Relaxed surfaces of LiAsSe2 (Cc)

Miller indices refer to the conventional cell with roughly a = 12.4 Å, b = 5.5 Å, c = 5.6 Å, beta = 112.8°. A slab's termination, or an adsorbate's site, needn't be the most stable one. Unless it was free, the lattice is the bulk crystal's, which may come from another functional.

A (100) slab (6 As, 6 Li and 12 Se atoms), relaxed in r2SCAN+rVV10 with the first 8 atoms held:
24
Lattice="5.5377 0 0 0 5.5724 0 0 0 28.3547" pbc="T T F"
Li 1.473 0.382 12.715
Li 4.064 3.168 12.715
Se 4.221 0.416 12.843
Se 1.317 3.202 12.843
As 4.325 0.291 15.166
As 1.212 3.077 15.166
Se 1.228 0.651 15.64
Se 4.309 3.437 15.64
Se 4.115 0.041 7.134
Se 1.422 2.827 7.134
Li 1.325 0.01 7.266
Li 4.213 2.797 7.266
As 1.524 2.715 9.478
As 4.014 5.501 9.478
Se 1.572 0.279 9.946
Se 3.966 3.065 9.946
Li 1.315 0.771 18.455
Se 4.102 0.808 18.49
Se 1.435 3.594 18.49
Li 4.223 3.557 18.455
As 4.002 0.672 20.821
As 1.535 3.458 20.821
Se 1.626 1.064 21.342
Se 3.911 3.85 21.342

A (310) slab (8 As, 8 Li and 16 Se atoms), relaxed in r2SCAN+rVV10 with the first 12 atoms held:
32
Lattice="5.5724 0 0 -2.4075 10.0656 0 0 0 27.3824" pbc="T T F"
Li 0.382 2 11.822
Se 3.202 2.202 11.839
As 0.291 5.601 12.328
Se 3.437 5.881 12.71
Li 0.761 9.927 13.285
Se -1.991 9.87 13.479
As 3.077 3.6 13.698
Se 0.651 3.854 14.097
Li 3.547 7.495 14.949
Se 0.795 7.697 14.966
As 0.291 1.031 15.456
Se 3.437 1.311 15.837
Se 0.418 8.911 7.142
Li 3.167 8.823 7.388
Se 3.221 6.694 8.778
Li 0.402 6.704 8.894
As 2.731 0.106 9.095
Se 0.309 0.369 9.49
Se 0.414 4.387 10.317
Li 3.169 4.491 10.423
As 3.122 8.216 10.576
Se 0.67 8.517 10.914
Li 0.757 5.352 16.536
Se 3.576 5.366 16.543
As 0.635 9.097 16.818
Se -1.776 9.384 17.178
Li 3.522 3.17 17.923
Se 0.784 3.063 18.064
As 3.426 6.494 18.612
Se 1.002 6.755 18.998
As 0.628 4.483 19.89
Se 3.779 4.713 20.229

A (110) slab (6 As, 6 Li and 12 Se atoms), relaxed in r2SCAN+rVV10 with the first 8 atoms held:
24
Lattice="5.5724 0 0 -2.4075 6.3232 0 0 0 27.7268" pbc="T T F"
Li 3.168 3.339 12.009
Se 0.416 3.386 12.206
As 0.291 5.429 13.317
Se -2.135 5.861 13.51
Se 3.202 2.233 14.573
Li 0.382 2.049 14.658
As 3.077 4.367 15.497
Se 0.651 4.786 15.718
Se 0.42 5.761 7.139
Li 3.179 5.801 7.394
As 2.74 1.475 8.247
Se 0.319 1.916 8.469
Li 0.403 4.454 9.671
Se 3.225 4.643 9.651
As -0.048 0.506 10.499
Se 3.081 0.92 10.641
Li 3.158 0.89 17.041
Se 0.403 0.985 17.113
As 0.281 2.96 18.389
Se 3.408 3.393 18.575
Li -2.059 6.036 19.386
Se 0.777 6.052 19.552
As 3.026 1.836 20.484
Se 0.602 2.178 20.67
